Relaxed structures from a DFT study of Mg on Ru's site at the prismatic ⟨a⟩ edge dislocation in Ru (P63/mmc)

They can include metastable forms and reference structures, such as a clean host or a free molecule. Learned potentials proposed many of the starting structures, and made any amorphous part.

The defect in the dipole's cell (MgRu647), relaxed in PBEsol with the first 426 atoms held:
648
Lattice="36.5623 0 0 1.2785 27.9945 0 0 0 8.4954" pbc="T T T"
Ru 19.19 1.385 0.001
Ru 16.396 1.511 0.001
Ru 13.59 1.647 0.001
Ru 35.95 1.571 0.001
Ru 2.203 1.706 0.001
Ru 5.069 1.844 0.001
Ru 10.767 1.772 0.001
Ru 7.897 1.909 0.001
Ru 20.654 3.629 0.001
Ru 23.401 3.554 0.001
Ru 17.89 3.741 0.001
Ru 31.65 3.666 0.001
Ru 34.426 3.784 0.001
Ru 0.657 3.914 0.001
Ru 15.121 3.865 0.001
Ru 12.313 3.998 0.001
Ru 3.474 4.056 0.001
Ru 9.509 4.143 0.001
Ru 6.395 4.243 0.001
Ru 22.066 5.915 0.001
Ru 24.777 5.869 0.001
Ru 27.488 5.876 0.001
Ru 30.207 5.932 0.001
Ru 19.352 6 0.001
Ru 32.933 6.026 0.001
Ru 16.627 6.112 0.001
Ru 35.669 6.143 0.001
Ru 13.882 6.231 0.001
Ru 1.887 6.271 0.001
Ru 4.671 6.44 0
Ru 8.126 6.424 0.002
Ru 11.076 6.373 0.001
Ru 23.445 8.224 0.001
Ru 26.122 8.202 0.002
Ru 28.802 8.229 0.001
Ru 20.774 8.295 0.001
Ru 31.477 8.304 0.001
Ru 18.115 8.397 0.001
Ru 34.137 8.417 0.001
Ru 15.479 8.521 0.001
Ru 36.764 8.554 0.001
Ru 2.775 8.739 0.001
Ru 12.884 8.674 0.001
Ru 5.314 8.927 0
Ru 10.343 8.872 0.001
Ru 7.816 8.973 0
Ru 24.787 10.545 0.002
Ru 27.44 10.544 0.001
Ru 22.142 10.601 0.001
Ru 30.089 10.6 0.002
Ru 19.509 10.702 0.001
Ru 32.725 10.705 0.001
Ru 16.89 10.828 0.001
Ru 35.343 10.842 0.001
Ru 1.378 11.002 0.001
Ru 14.286 10.968 0.001
Ru 11.699 11.111 0
Ru 3.963 11.15 0
Ru 9.12 11.232 0
Ru 6.54 11.268 0
Ru 20.863 13.015 0.002
Ru 18.256 13.143 0.001
Ru 15.657 13.281 0.001
Ru 36.562 13.297 0.001
Ru 2.6 13.446 0.001
Ru 13.059 13.422 0.001
Ru 10.453 13.534 0
Ru 5.211 13.555 0
Ru 7.834 13.588 0
Ru 19.609 15.453 0.001
Ru 17.01 15.596 0.001
Ru 1.245 15.732 0.001
Ru 14.404 15.726 0.001
Ru 3.868 15.844 0.001
Ru 11.784 15.834 0.001
Ru 6.508 15.903 0
Ru 9.151 15.898 0
Ru 18.384 17.911 0.001
Ru 15.769 18.034 0.001
Ru 2.503 18.141 0.001
Ru 13.133 18.141 0.001
Ru 5.159 18.216 0.001
Ru 7.822 18.243 0
Ru 10.483 18.217 0.001
Ru 17.189 20.329 0.001
Ru 14.523 20.439 0.001
Ru 3.776 20.514 0.001
Ru 11.845 20.524 0.001
Ru 6.469 20.566 0.001
Ru 9.158 20.57 0.001
Ru 15.982 22.708 0.001
Ru 13.249 22.813 0.001
Ru 5.077 22.868 0.001
Ru 7.804 22.904 0.001
Ru 10.526 22.884 0.001
Ru 17.467 24.945 0.001
Ru 3.651 25.136 0.001
Ru 14.694 25.067 0.001
Ru 6.417 25.216 0.001
Ru 9.171 25.229 0.001
Ru 11.925 25.176 0.001
Ru 18.981 27.157 0.001
Ru 16.175 27.292 0.001
Ru 2.173 27.36 0.001
Ru 13.38 27.418 0.001
Ru 4.981 27.483 0.001
Ru 10.567 27.534 0.001
Ru 7.786 27.562 0.001
Ru 17.763 0.703 2.125
Ru 14.957 0.839 2.125
Ru 0.827 0.902 2.125
Ru 3.659 1.037 2.125
Ru 12.157 0.965 2.125
Ru 6.496 1.134 2.125
Ru 9.307 1.102 2.125
Ru 22.014 2.82 2.125
Ru 19.245 2.928 2.125
Ru 16.472 3.05 2.125
Ru 33.07 2.978 2.125
Ru 35.86 3.106 2.125
Ru 2.108 3.243 2.125
Ru 13.678 3.187 2.125
Ru 10.872 3.315 2.124
Ru 4.968 3.399 2.125
Ru 7.934 3.515 2.124
Ru 23.413 5.112 2.125
Ru 26.134 5.093 2.125
Ru 28.861 5.13 2.125
Ru 20.689 5.183 2.125
Ru 31.595 5.213 2.125
Ru 17.957 5.288 2.125
Ru 34.339 5.323 2.125
Ru 0.541 5.446 2.125
Ru 15.217 5.404 2.125
Ru 12.43 5.527 2.125
Ru 3.346 5.568 2.125
Ru 6.318 5.638 2.125
Ru 9.603 5.611 2.124
Ru 24.779 7.427 2.125
Ru 27.469 7.432 2.125
Ru 22.092 7.472 2.125
Ru 30.161 7.484 2.125
Ru 19.414 7.556 2.125
Ru 32.845 7.577 2.125
Ru 16.748 7.666 2.125
Ru 35.508 7.695 2.125
Ru 1.57 7.84 2.125
Ru 14.112 7.795 2.125
Ru 4.108 8.04 2.125
Ru 6.596 8.019 2.122
Ru 11.534 7.96 2.124
Ru 9.025 8.075 2.125
Ru 23.453 9.779 2.125
Ru 26.115 9.755 2.125
Ru 28.778 9.782 2.125
Ru 20.803 9.855 2.125
Ru 31.433 9.858 2.125
Ru 18.169 9.961 2.125
Ru 34.069 9.974 2.125
Ru 15.552 10.085 2.125
Ru 36.681 10.11 2.125
Ru 12.957 10.219 2.124
Ru 2.706 10.267 2.124
Ru 5.28 10.43 2.124
Ru 10.38 10.374 2.124
Ru 7.823 10.495 2.124
Ru 22.152 12.162 2.125
Ru 19.533 12.269 2.125
Ru 16.926 12.399 2.125
Ru 35.298 12.409 2.125
Ru 14.328 12.541 2.125
Ru 1.331 12.571 2.125
Ru 3.927 12.704 2.124
Ru 11.735 12.678 2.124
Ru 6.529 12.803 2.124
Ru 9.135 12.777 2.124
Ru 20.877 14.573 2.125
Ru 18.28 14.714 2.125
Ru 15.679 14.852 2.125
Ru 2.579 14.997 2.124
Ru 13.073 14.981 2.124
Ru 5.198 15.096 2.124
Ru 7.83 15.126 2.124
Ru 10.457 15.081 2.124
Ru 17.046 17.167 2.125
Ru 14.427 17.294 2.125
Ru 3.847 17.399 2.124
Ru 11.796 17.395 2.124
Ru 6.497 17.454 2.124
Ru 9.149 17.451 2.124
Ru 18.457 19.474 2.125
Ru 15.822 19.598 2.125
Ru 13.163 19.7 2.124
Ru 5.136 19.769 2.124
Ru 7.815 19.795 2.124
Ru 10.493 19.772 2.124
Ru 17.312 21.883 2.125
Ru 14.585 21.995 2.125
Ru 3.73 22.066 2.125
Ru 6.45 22.121 2.124
Ru 9.16 22.127 2.124
Ru 11.872 22.081 2.124
Ru 16.049 24.255 2.125
Ru 5.052 24.422 2.124
Ru 10.537 24.442 2.125
Ru 13.284 24.367 2.125
Ru 7.796 24.463 2.124
Ru 17.544 26.485 2.125
Ru 14.748 26.611 2.125
Ru 3.606 26.682 2.125
Ru 11.949 26.733 2.125
Ru 6.4 26.777 2.125
Ru 9.174 26.795 2.124
Ru 19.19 1.385 4.249
Ru 16.396 1.511 4.249
Ru 13.59 1.647 4.249
Ru 35.95 1.571 4.249
Ru 2.203 1.706 4.249
Ru 5.069 1.844 4.248
Ru 10.767 1.772 4.249
Ru 7.897 1.909 4.248
Ru 20.654 3.629 4.249
Ru 23.401 3.554 4.249
Ru 17.89 3.741 4.249
Ru 31.65 3.666 4.249
Ru 34.426 3.784 4.249
Ru 0.657 3.914 4.249
Ru 15.121 3.864 4.249
Ru 12.313 3.998 4.249
Ru 3.474 4.056 4.248
Ru 9.509 4.143 4.249
Ru 6.395 4.243 4.249
Ru 22.066 5.915 4.249
Ru 24.777 5.869 4.249
Ru 27.488 5.876 4.249
Ru 30.207 5.932 4.249
Ru 19.352 6 4.249
Ru 32.933 6.026 4.249
Ru 16.627 6.112 4.249
Ru 35.669 6.143 4.249
Ru 13.882 6.231 4.248
Ru 1.887 6.271 4.248
Ru 4.671 6.439 4.248
Ru 8.126 6.424 4.25
Ru 11.076 6.373 4.249
Ru 23.445 8.224 4.249
Ru 26.122 8.202 4.249
Ru 28.802 8.229 4.249
Ru 20.774 8.295 4.249
Ru 31.477 8.304 4.249
Ru 18.115 8.397 4.249
Ru 34.137 8.417 4.249
Ru 15.479 8.521 4.249
Ru 36.764 8.554 4.249
Ru 2.775 8.739 4.248
Ru 12.884 8.674 4.248
Ru 5.314 8.927 4.248
Ru 10.343 8.872 4.249
Ru 7.816 8.973 4.247
Ru 24.787 10.545 4.249
Ru 27.44 10.544 4.249
Ru 22.142 10.601 4.249
Ru 30.089 10.6 4.249
Ru 19.509 10.702 4.249
Ru 32.725 10.705 4.249
Ru 16.89 10.828 4.249
Ru 35.343 10.842 4.249
Ru 1.378 11.002 4.248
Ru 14.286 10.968 4.249
Ru 11.699 11.111 4.248
Ru 3.963 11.15 4.248
Ru 9.12 11.232 4.248
Ru 6.54 11.268 4.248
Ru 20.863 13.015 4.249
Ru 18.256 13.143 4.249
Ru 15.657 13.281 4.249
Ru 36.562 13.297 4.249
Ru 2.6 13.446 4.248
Ru 13.059 13.422 4.248
Ru 10.453 13.534 4.248
Ru 5.211 13.555 4.248
Ru 7.834 13.588 4.248
Ru 19.609 15.453 4.249
Ru 17.01 15.596 4.249
Ru 1.245 15.732 4.248
Ru 14.404 15.726 4.248
Ru 3.868 15.844 4.248
Ru 11.784 15.834 4.248
Ru 6.508 15.903 4.248
Ru 9.151 15.898 4.248
Ru 18.384 17.911 4.249
Ru 15.769 18.034 4.249
Ru 2.503 18.141 4.248
Ru 13.133 18.141 4.248
Ru 5.159 18.216 4.248
Ru 7.822 18.243 4.248
Ru 10.483 18.217 4.248
Ru 17.189 20.329 4.249
Ru 14.523 20.439 4.248
Ru 3.776 20.514 4.248
Ru 11.845 20.524 4.248
Ru 6.469 20.566 4.248
Ru 9.158 20.57 4.248
Ru 15.982 22.708 4.249
Ru 13.249 22.813 4.248
Ru 5.077 22.868 4.248
Ru 7.804 22.904 4.248
Ru 10.526 22.884 4.248
Ru 17.467 24.945 4.249
Ru 3.651 25.136 4.249
Ru 14.694 25.067 4.249
Ru 6.417 25.216 4.248
Ru 9.171 25.229 4.248
Ru 11.925 25.176 4.248
Ru 18.981 27.157 4.249
Ru 16.175 27.292 4.249
Ru 2.173 27.36 4.249
Ru 13.38 27.418 4.249
Ru 4.981 27.483 4.249
Ru 10.567 27.534 4.248
Ru 7.786 27.562 4.248
Ru 17.763 0.703 6.373
Ru 14.957 0.839 6.372
Ru 0.827 0.902 6.372
Ru 3.659 1.037 6.372
Ru 12.157 0.965 6.373
Ru 6.496 1.134 6.372
Ru 9.307 1.102 6.372
Ru 22.014 2.82 6.373
Ru 19.245 2.928 6.373
Ru 16.472 3.05 6.373
Ru 33.07 2.978 6.373
Ru 35.86 3.106 6.372
Ru 2.108 3.243 6.372
Ru 13.678 3.187 6.373
Ru 10.872 3.315 6.372
Ru 4.968 3.399 6.372
Ru 7.934 3.515 6.372
Ru 23.413 5.112 6.373
Ru 26.134 5.093 6.373
Ru 28.861 5.13 6.373
Ru 20.689 5.183 6.373
Ru 31.595 5.213 6.373
Ru 17.957 5.288 6.373
Ru 34.339 5.323 6.372
Ru 0.541 5.446 6.372
Ru 15.217 5.404 6.373
Ru 12.43 5.527 6.373
Ru 3.346 5.568 6.373
Ru 6.318 5.638 6.373
Ru 9.602 5.611 6.372
Ru 24.779 7.427 6.373
Ru 27.469 7.432 6.373
Ru 22.092 7.472 6.373
Ru 30.161 7.484 6.373
Ru 19.414 7.556 6.373
Ru 32.845 7.577 6.372
Ru 16.748 7.666 6.373
Ru 35.508 7.695 6.373
Ru 1.57 7.84 6.373
Ru 14.112 7.795 6.372
Ru 4.108 8.04 6.372
Ru 6.596 8.019 6.37
Ru 11.534 7.96 6.372
Ru 9.025 8.075 6.372
Ru 23.453 9.779 6.373
Ru 26.115 9.755 6.373
Ru 28.778 9.782 6.373
Ru 20.803 9.855 6.373
Ru 31.433 9.858 6.373
Ru 18.169 9.961 6.373
Ru 34.069 9.974 6.373
Ru 15.552 10.085 6.372
Ru 36.681 10.11 6.372
Ru 12.957 10.219 6.372
Ru 2.706 10.267 6.372
Ru 5.28 10.43 6.371
Ru 10.38 10.374 6.372
Ru 7.823 10.495 6.371
Ru 22.152 12.162 6.373
Ru 19.533 12.269 6.373
Ru 16.926 12.399 6.372
Ru 35.298 12.409 6.372
Ru 14.328 12.541 6.372
Ru 1.331 12.571 6.372
Ru 3.927 12.704 6.372
Ru 11.735 12.678 6.372
Ru 6.529 12.803 6.371
Ru 9.135 12.777 6.371
Ru 20.877 14.573 6.373
Ru 18.28 14.714 6.372
Ru 15.679 14.852 6.372
Ru 2.579 14.997 6.372
Ru 13.073 14.981 6.372
Ru 5.198 15.096 6.371
Ru 7.83 15.126 6.372
Ru 10.457 15.081 6.371
Ru 17.046 17.167 6.372
Ru 14.427 17.294 6.372
Ru 3.847 17.399 6.372
Ru 11.796 17.395 6.372
Ru 6.497 17.454 6.372
Ru 9.149 17.451 6.372
Ru 18.457 19.474 6.373
Ru 15.822 19.598 6.372
Ru 13.163 19.7 6.372
Ru 5.136 19.769 6.372
Ru 7.815 19.795 6.372
Ru 10.493 19.772 6.372
Ru 17.312 21.883 6.372
Ru 14.585 21.995 6.372
Ru 3.73 22.066 6.372
Ru 6.45 22.121 6.372
Ru 9.16 22.127 6.372
Ru 11.872 22.081 6.372
Ru 16.049 24.255 6.372
Ru 5.052 24.422 6.372
Ru 10.537 24.442 6.372
Ru 13.284 24.367 6.372
Ru 7.796 24.463 6.372
Ru 17.544 26.485 6.372
Ru 14.748 26.611 6.372
Ru 3.606 26.682 6.372
Ru 11.949 26.733 6.372
Ru 6.4 26.777 6.372
Ru 9.174 26.795 6.372
Ru 24.763 1.195 0.002
Ru 27.532 1.2 0.002
Ru 21.972 1.281 0.002
Ru 30.309 1.282 0.002
Ru 33.129 1.436 0.002
Ru 26.144 3.528 0.001
Ru 28.886 3.566 0.002
Ru 23.481 12.923 0.002
Ru 26.106 12.875 0.002
Ru 28.74 12.897 0.001
Ru 31.362 12.991 0.001
Ru 33.966 13.133 0.001
Ru 24.809 15.24 0.002
Ru 27.417 15.191 0.003
Ru 22.207 15.325 0.001
Ru 30.022 15.276 0.001
Ru 32.617 15.42 0.001
Ru 35.207 15.58 0.001
Ru 26.15 17.528 0.002
Ru 23.573 17.649 0.001
Ru 31.255 17.709 0.004
Ru 20.992 17.78 0.002
Ru 33.839 17.872 0.001
Ru 36.441 18.021 0.002
Ru 24.954 19.883 0.004
Ru 27.436 19.997 0.011
Ru 22.434 20.074 0.002
Ru 19.829 20.199 0.002
Ru 1.103 20.422 0.002
Ru 24.248 22.382 0.001
Ru 21.441 22.479 0.002
Ru 18.706 22.591 0.001
Ru 36.177 22.674 0.002
Ru 2.346 22.788 0.001
Ru 28.842 24.401 0.029
Ru 23.021 24.697 0.002
Ru 20.229 24.823 0.001
Ru 34.639 24.885 0.003
Ru 37.434 25.024 0
Ru 27.43 26.834 0.003
Ru 30.22 26.89 0.001
Ru 21.759 27.044 0.001
Ru 33.106 27.082 0.003
Ru 35.917 27.227 0.001
Ru 26.153 0.416 2.125
Ru 23.343 0.484 2.125
Ru 28.925 0.469 2.125
Ru 20.551 0.588 2.125
Ru 31.756 0.623 2.125
Ru 34.57 0.767 2.125
Ru 24.771 2.762 2.125
Ru 27.522 2.769 2.125
Ru 30.281 2.843 2.125
Ru 24.786 12.102 2.125
Ru 27.429 12.095 2.125
Ru 30.07 12.151 2.125
Ru 32.694 12.259 2.125
Ru 26.107 14.416 2.125
Ru 28.734 14.435 2.125
Ru 23.49 14.473 2.125
Ru 31.346 14.537 2.125
Ru 33.945 14.692 2.125
Ru 36.54 14.854 2.125
Ru 27.428 16.729 2.125
Ru 24.843 16.795 2.125
Ru 30.002 16.813 2.126
Ru 22.253 16.894 2.125
Ru 19.659 17.033 2.125
Ru 32.578 16.992 2.125
Ru 35.173 17.141 2.125
Ru 1.219 17.292 2.125
Ru 26.194 19.039 2.125
Ru 28.699 19.037 2.126
Ru 23.638 19.176 2.125
Ru 31.203 19.243 2.126
Ru 21.075 19.334 2.125
Ru 33.77 19.426 2.125
Ru 36.38 19.58 2.125
Ru 2.466 19.693 2.125
Ru 25.48 21.488 2.124
Ru 22.785 21.668 2.125
Mg 28.914 21.683 2.125
Ru 32.158 21.664 2.126
Ru 20.017 21.759 2.125
Ru 34.836 21.858 2.125
Ru 1.018 21.97 2.125
Ru 27.184 23.786 2.125
Ru 24.397 23.903 2.125
Ru 30.518 23.89 2.125
Ru 21.566 24.012 2.125
Ru 18.806 24.133 2.125
Ru 33.266 24.077 2.126
Ru 36.087 24.213 2.125
Ru 2.288 24.334 2.125
Ru 28.824 26.04 2.126
Ru 25.97 26.13 2.125
Ru 23.125 26.244 2.125
Ru 31.706 26.256 2.126
Ru 20.33 26.361 2.125
Ru 34.553 26.421 2.125
Ru 37.359 26.56 2.125
Ru 24.763 1.195 4.249
Ru 27.532 1.2 4.249
Ru 21.972 1.281 4.249
Ru 30.309 1.282 4.249
Ru 33.129 1.436 4.248
Ru 26.144 3.528 4.249
Ru 28.886 3.566 4.249
Ru 23.481 12.923 4.249
Ru 26.106 12.875 4.249
Ru 28.74 12.897 4.25
Ru 31.362 12.991 4.25
Ru 33.966 13.133 4.248
Ru 24.809 15.24 4.249
Ru 27.417 15.191 4.248
Ru 22.207 15.325 4.249
Ru 30.022 15.276 4.25
Ru 32.617 15.42 4.249
Ru 35.207 15.58 4.249
Ru 26.15 17.528 4.248
Ru 23.573 17.649 4.249
Ru 31.255 17.709 4.246
Ru 20.993 17.78 4.249
Ru 33.839 17.872 4.249
Ru 36.441 18.021 4.248
Ru 24.954 19.884 4.247
Ru 27.436 19.996 4.237
Ru 22.434 20.074 4.247
Ru 19.829 20.199 4.249
Ru 1.103 20.422 4.248
Ru 24.249 22.382 4.249
Ru 21.441 22.479 4.248
Ru 18.706 22.591 4.249
Ru 36.177 22.674 4.248
Ru 2.346 22.788 4.249
Ru 28.841 24.4 4.221
Ru 23.021 24.697 4.248
Ru 20.229 24.824 4.249
Ru 34.639 24.885 4.248
Ru 37.434 25.024 4.25
Ru 27.43 26.833 4.247
Ru 30.22 26.89 4.25
Ru 21.759 27.044 4.249
Ru 33.106 27.082 4.247
Ru 35.916 27.226 4.25
Ru 28.693 17.528 4.255
Ru 29.885 19.978 4.299
Ru 32.415 20.135 4.251
Ru 35.014 20.298 4.252
Ru 27.102 22.31 4.293
Ru 30.684 22.354 4.29
Ru 33.412 22.545 4.252
Ru 25.843 24.595 4.266
Ru 31.839 24.744 4.257
Ru 24.571 26.933 4.253
Ru 26.156 0.415 6.373
Ru 23.343 0.486 6.373
Ru 28.923 0.472 6.373
Ru 20.551 0.588 6.373
Ru 31.759 0.626 6.373
Ru 34.57 0.769 6.373
Ru 24.772 2.761 6.373
Ru 27.523 2.771 6.373
Ru 30.28 2.843 6.373
Ru 24.785 12.102 6.373
Ru 27.428 12.094 6.373
Ru 30.069 12.15 6.373
Ru 32.694 12.26 6.373
Ru 26.106 14.414 6.373
Ru 28.733 14.437 6.373
Ru 23.489 14.472 6.373
Ru 31.347 14.539 6.373
Ru 33.946 14.69 6.373
Ru 36.541 14.854 6.372
Ru 27.419 16.718 6.373
Ru 24.84 16.792 6.373
Ru 30.001 16.825 6.373
Ru 22.251 16.894 6.373
Ru 19.658 17.034 6.373
Ru 32.578 16.983 6.373
Ru 35.173 17.143 6.373
Ru 1.219 17.292 6.372
Ru 26.181 19.03 6.372
Ru 28.654 19.057 6.373
Ru 23.636 19.179 6.373
Ru 31.208 19.228 6.373
Ru 21.075 19.334 6.373
Ru 33.768 19.426 6.373
Ru 36.381 19.578 6.373
Ru 2.467 19.693 6.372
Ru 25.464 21.477 6.373
Ru 29.165 21.591 6.378
Ru 22.781 21.668 6.373
Ru 32.118 21.683 6.373
Ru 20.016 21.76 6.373
Ru 34.846 21.856 6.373
Ru 1.016 21.971 6.373
Ru 27.29 23.748 6.372
Ru 24.383 23.9 6.372
Ru 30.479 23.908 6.373
Ru 21.572 24.011 6.372
Ru 18.804 24.133 6.372
Ru 33.274 24.081 6.373
Ru 36.083 24.214 6.373
Ru 2.29 24.334 6.373
Ru 28.815 26.04 6.373
Ru 25.993 26.135 6.373
Ru 23.123 26.242 6.373
Ru 31.713 26.275 6.373
Ru 20.331 26.361 6.372
Ru 34.547 26.42 6.373
Ru 37.36 26.56 6.373
Ru 29.885 19.977 8.449
Ru 28.693 17.528 8.491
Ru 32.414 20.135 8.494
Ru 35.014 20.298 8.493
Ru 27.103 22.313 8.454
Ru 30.686 22.354 8.457
Ru 33.412 22.545 8.494
Ru 25.842 24.595 8.48
Ru 31.839 24.744 8.489
Ru 24.571 26.933 8.493
